Relaxed structures from a DFT study of iPrOH adsorbed on Si(110), with one H on each top Si atom

They can include metastable forms and reference structures, such as a clean host or a free molecule. Learned potentials proposed many of the starting structures, and made any amorphous part.

A slab (C3H32OSi60), relaxed in r2SCAN+rVV10 with the first 24 atoms held:
96
Lattice="11.531 0 0 0 10.8715 0 0 0 31" pbc="T T F"
H 0 0.874 5
H 3.844 0.874 5
H 7.687 0.874 5
H 1.922 3.203 5
H 5.766 3.203 5
H 9.609 3.203 5
H 0 6.309 5
H 3.844 6.309 5
H 7.687 6.309 5
H 1.922 8.639 5
H 5.766 8.639 5
H 9.609 8.639 5
Si 0 0 6.214
Si 3.844 0 6.214
Si 7.687 0 6.214
Si 1.922 4.077 6.214
Si 5.766 4.077 6.214
Si 9.609 4.077 6.214
Si 0 5.436 6.214
Si 3.844 5.436 6.214
Si 7.687 5.436 6.214
Si 1.922 9.513 6.214
Si 5.766 9.513 6.214
Si 9.609 9.513 6.214
Si 0 1.36 8.127
Si 3.844 1.359 8.129
Si 7.687 1.36 8.128
Si 1.922 2.718 8.129
Si 5.765 2.719 8.129
Si 9.609 2.718 8.129
Si 0 6.795 8.129
Si 3.843 6.794 8.129
Si 7.687 6.794 8.129
Si 1.922 8.153 8.128
Si 5.765 8.153 8.129
Si 9.609 8.152 8.125
Si 0.001 0 10.043
Si 3.843 0.001 10.049
Si 7.686 0.001 10.047
Si 5.764 4.077 10.049
Si 0.001 5.435 10.049
Si 3.842 5.436 10.05
Si 7.688 5.434 10.049
Si 1.922 9.513 10.046
Si 5.765 9.513 10.049
Si 9.609 9.515 10.038
Si 1.921 4.074 10.051
Si 9.61 4.075 10.051
Si -0.001 1.342 11.973
Si 3.842 1.357 11.972
Si 7.687 1.361 11.967
Si 1.916 2.713 11.971
Si 5.763 2.718 11.969
Si 9.614 2.712 11.969
Si 0.002 6.8 11.966
Si 3.84 6.797 11.968
Si 7.688 6.797 11.966
Si 1.922 8.163 11.97
Si 5.764 8.154 11.968
Si 9.61 8.157 11.953
Si 1.92 4.085 13.88
Si 5.765 4.087 13.878
Si 9.61 4.083 13.878
Si 3.842 5.429 13.879
Si 7.689 5.428 13.877
Si 11.53 5.43 13.875
Si 1.923 9.517 13.893
Si 5.763 9.52 13.88
Si 9.606 9.524 13.861
Si 0.004 10.861 13.9
Si 3.842 10.863 13.885
Si 7.683 10.863 13.876
H 9.574 8.605 15.043
H 3.849 0.868 15.096
H 7.69 0.863 15.092
H 11.519 0.912 15.071
H 1.916 3.216 15.097
H 5.767 3.215 15.093
H 9.613 3.215 15.097
H 3.842 6.3 15.094
H 7.691 6.3 15.092
H 11.527 6.303 15.092
H 1.944 8.619 15.086
H 5.77 8.646 15.094
H 11.186 8.762 16.52
H 9.781 10.678 16.576
O 11.491 9.568 16.952
C 10.34 10.271 17.434
H 9.082 8.518 17.592
H 0.002 1.174 17.667
C 9.427 9.346 18.217
C 10.862 0.553 18.262
H 10.037 1.173 18.615
H 8.546 9.883 18.574
H 11.414 0.177 19.125
H 9.957 8.932 19.078

A slab (C3H32OSi60), relaxed in r2SCAN+rVV10 with the first 24 atoms held:
96
Lattice="11.531 0 0 0 10.8715 0 0 0 31" pbc="T T F"
H 0 0.874 5
H 3.844 0.874 5
H 7.687 0.874 5
H 1.922 3.203 5
H 5.766 3.203 5
H 9.609 3.203 5
H 0 6.309 5
H 3.844 6.309 5
H 7.687 6.309 5
H 1.922 8.639 5
H 5.766 8.639 5
H 9.609 8.639 5
Si 0 0 6.214
Si 3.844 0 6.214
Si 7.687 0 6.214
Si 1.922 4.077 6.214
Si 5.766 4.077 6.214
Si 9.609 4.077 6.214
Si 0 5.436 6.214
Si 3.844 5.436 6.214
Si 7.687 5.436 6.214
Si 1.922 9.513 6.214
Si 5.766 9.513 6.214
Si 9.609 9.513 6.214
Si 0 1.361 8.126
Si 3.844 1.36 8.129
Si 7.687 1.36 8.128
Si 1.922 2.719 8.129
Si 5.766 2.719 8.129
Si 9.609 2.718 8.129
Si 0 6.794 8.129
Si 3.844 6.794 8.129
Si 7.687 6.794 8.129
Si 1.922 8.153 8.129
Si 5.765 8.153 8.129
Si 9.609 8.152 8.127
Si 3.844 0 10.049
Si 7.687 0 10.045
Si 1.921 4.078 10.049
Si 5.767 4.077 10.05
Si 9.608 4.077 10.049
Si 3.844 5.435 10.049
Si 1.922 9.512 10.047
Si 5.766 9.512 10.049
Si 9.608 9.513 10.042
Si -0.001 10.869 10.04
Si 7.688 5.438 10.051
Si 11.529 5.437 10.051
Si 7.686 1.349 11.969
Si 3.844 1.359 11.969
Si 11.53 1.355 11.958
Si 1.92 2.716 11.967
Si 5.768 2.715 11.968
Si 9.606 2.712 11.966
Si 3.845 6.795 11.968
Si 7.692 6.8 11.97
Si 11.525 6.801 11.969
Si 1.922 8.152 11.967
Si 5.767 8.155 11.972
Si 9.609 8.171 11.97
Si 1.92 4.086 13.877
Si 5.767 4.084 13.878
Si 9.61 4.083 13.876
Si 3.844 5.426 13.878
Si 7.689 5.428 13.879
Si 11.529 5.429 13.878
Si 1.925 9.52 13.877
Si 5.766 9.521 13.884
Si 9.601 9.523 13.898
Si 0.001 10.857 13.866
Si 3.845 10.864 13.88
Si 7.683 10.868 13.892
H 0.033 0.896 15.056
H 3.838 0.866 15.094
H 7.661 0.897 15.082
H 1.917 3.214 15.093
H 5.767 3.213 15.094
H 9.612 3.209 15.093
H 3.842 6.298 15.092
H 7.692 6.296 15.097
H 11.527 6.298 15.096
H 1.92 8.647 15.092
H 5.76 8.645 15.096
H 9.615 8.594 15.064
H 9.937 0.739 16.523
H 11.292 9.667 16.611
O 9.59 10.807 16.928
C 10.697 10.063 17.45
H 9.452 8.314 17.569
H 0.455 0.908 17.725
C 10.104 8.901 18.216
C 0.056 0.072 18.308
H 10.894 8.251 18.596
H 0.904 10.376 18.697
H 11.02 0.476 19.149
H 9.515 9.269 19.058

A slab (C3H32OSi60), relaxed in r2SCAN+rVV10 with the first 24 atoms held:
96
Lattice="11.531 0 0 0 10.8715 0 0 0 31" pbc="T T F"
H 0 0.874 5
H 3.844 0.874 5
H 7.687 0.874 5
H 1.922 3.203 5
H 5.766 3.203 5
H 9.609 3.203 5
H 0 6.309 5
H 3.844 6.309 5
H 7.687 6.309 5
H 1.922 8.639 5
H 5.766 8.639 5
H 9.609 8.639 5
Si 0 0 6.214
Si 3.844 0 6.214
Si 7.687 0 6.214
Si 1.922 4.077 6.214
Si 5.766 4.077 6.214
Si 9.609 4.077 6.214
Si 0 5.436 6.214
Si 3.844 5.436 6.214
Si 7.687 5.436 6.214
Si 1.922 9.513 6.214
Si 5.766 9.513 6.214
Si 9.609 9.513 6.214
Si 0 1.358 8.129
Si 3.844 1.358 8.129
Si 7.687 1.358 8.129
Si 1.922 2.717 8.129
Si 5.766 2.716 8.126
Si 9.61 2.717 8.128
Si 0 6.796 8.129
Si 3.843 6.796 8.127
Si 7.688 6.797 8.127
Si 1.922 8.155 8.129
Si 5.765 8.155 8.129
Si 9.61 8.155 8.129
Si 0.001 -0.001 10.049
Si 1.923 4.077 10.049
Si 5.765 4.078 10.04
Si 9.61 4.077 10.046
Si 0.001 5.436 10.048
Si 3.844 5.436 10.045
Si 7.687 5.435 10.042
Si 1.923 9.513 10.05
Si 3.845 0.002 10.051
Si 7.686 0.001 10.051
Si 5.765 9.512 10.05
Si 9.608 9.513 10.05
Si 0.002 1.361 11.967
Si 3.849 1.365 11.969
Si 7.681 1.367 11.967
Si 1.924 2.72 11.971
Si 5.765 2.736 11.967
Si 9.609 2.718 11.965
Si 0.001 6.795 11.969
Si 3.844 6.785 11.97
Si 7.686 6.788 11.964
Si 5.764 8.148 11.968
Si 1.925 8.151 11.968
Si 9.607 8.151 11.969
Si 1.924 4.086 13.884
Si 5.758 4.085 13.896
Si 9.615 4.082 13.877
Si 0.002 5.428 13.879
Si 3.841 5.434 13.895
Si 7.688 5.418 13.875
Si 1.924 9.521 13.878
Si 5.766 9.52 13.876
Si 9.607 9.524 13.876
Si 0.001 10.863 13.877
Si 3.845 10.865 13.878
Si 7.685 10.867 13.876
H -0.001 0.863 15.092
H 3.848 0.863 15.096
H 7.684 0.865 15.095
H 5.763 3.148 15.056
H 1.917 3.21 15.095
H 9.621 3.202 15.085
H 3.82 6.334 15.084
H 7.72 6.328 15.063
H 11.527 6.301 15.093
H 5.768 8.649 15.094
H 1.924 8.652 15.094
H 9.604 8.654 15.093
H 6.257 6.095 16.724
H 7.589 3.501 16.77
O 5.653 5.387 16.97
H 5.228 2.839 17.441
H 8.299 4.997 17.401
C 7.644 4.155 17.643
C 6.255 4.631 18.03
C 5.311 3.484 18.318
H 8.105 3.599 18.462
H 4.318 3.859 18.565
H 6.328 5.27 18.923
H 5.678 2.887 19.154

A slab (C3H32OSi60), relaxed in r2SCAN+rVV10 with the first 24 atoms held:
96
Lattice="11.531 0 0 0 10.8715 0 0 0 31" pbc="T T F"
H 0 0.874 5
H 3.844 0.874 5
H 7.687 0.874 5
H 1.922 3.203 5
H 5.766 3.203 5
H 9.609 3.203 5
H 0 6.309 5
H 3.844 6.309 5
H 7.687 6.309 5
H 1.922 8.639 5
H 5.766 8.639 5
H 9.609 8.639 5
Si 0 0 6.214
Si 3.844 0 6.214
Si 7.687 0 6.214
Si 1.922 4.077 6.214
Si 5.766 4.077 6.214
Si 9.609 4.077 6.214
Si 0 5.436 6.214
Si 3.844 5.436 6.214
Si 7.687 5.436 6.214
Si 1.922 9.513 6.214
Si 5.766 9.513 6.214
Si 9.609 9.513 6.214
Si -0.001 1.359 8.128
Si 3.844 1.359 8.129
Si 7.686 1.359 8.129
Si 1.921 2.716 8.127
Si 5.765 2.718 8.129
Si 9.609 2.717 8.128
Si -0.001 6.796 8.129
Si 3.843 6.796 8.126
Si 7.687 6.796 8.127
Si 1.922 8.155 8.129
Si 5.765 8.155 8.129
Si 9.608 8.155 8.129
Si 1.921 4.076 10.045
Si 5.765 4.076 10.049
Si 9.608 4.076 10.047
Si -0.001 5.435 10.047
Si 3.843 5.434 10.04
Si 7.686 5.434 10.043
Si 1.923 9.515 10.049
Si 5.765 9.512 10.05
Si 9.606 9.515 10.049
Si -0.001 10.87 10.047
Si 3.846 0.004 10.052
Si 7.684 0.004 10.052
Si 3.851 1.367 11.971
Si 7.678 1.367 11.971
Si 11.529 1.358 11.965
Si 1.921 2.715 11.964
Si 5.764 2.743 11.987
Si 9.607 2.716 11.968
Si 3.841 6.786 11.96
Si 7.687 6.788 11.963
Si 11.53 6.795 11.966
Si 5.763 8.146 11.966
Si 1.923 8.151 11.966
Si 9.606 8.151 11.966
Si 1.918 4.084 13.871
Si 5.762 4.1 13.919
Si 9.609 4.083 13.877
Si 3.834 5.433 13.879
Si 7.692 5.43 13.881
Si 11.529 5.426 13.876
Si 1.922 9.52 13.876
Si 5.763 9.518 13.874
Si 9.607 9.521 13.875
Si -0.001 10.862 13.875
Si 3.843 10.864 13.878
Si 7.684 10.863 13.878
H 3.846 0.86 15.097
H 7.682 0.858 15.097
H 11.53 0.862 15.09
H 1.911 3.206 15.082
H 5.765 3.183 15.094
H 9.611 3.211 15.091
H 0 6.298 15.091
H 3.776 6.349 15.055
H 7.753 6.344 15.062
H 5.762 8.644 15.092
H 1.922 8.65 15.093
H 9.607 8.65 15.091
H 6.227 6.414 16.717
H 3.734 4.004 16.835
O 5.82 5.55 16.838
H 4.001 6.41 17.329
C 4.719 5.689 17.746
C 4.063 4.328 17.824
H 4.774 3.592 18.206
H 3.197 4.356 18.485
H 5.692 7.157 19.005
C 5.198 6.187 19.099
H 5.909 5.479 19.529
H 4.359 6.304 19.788
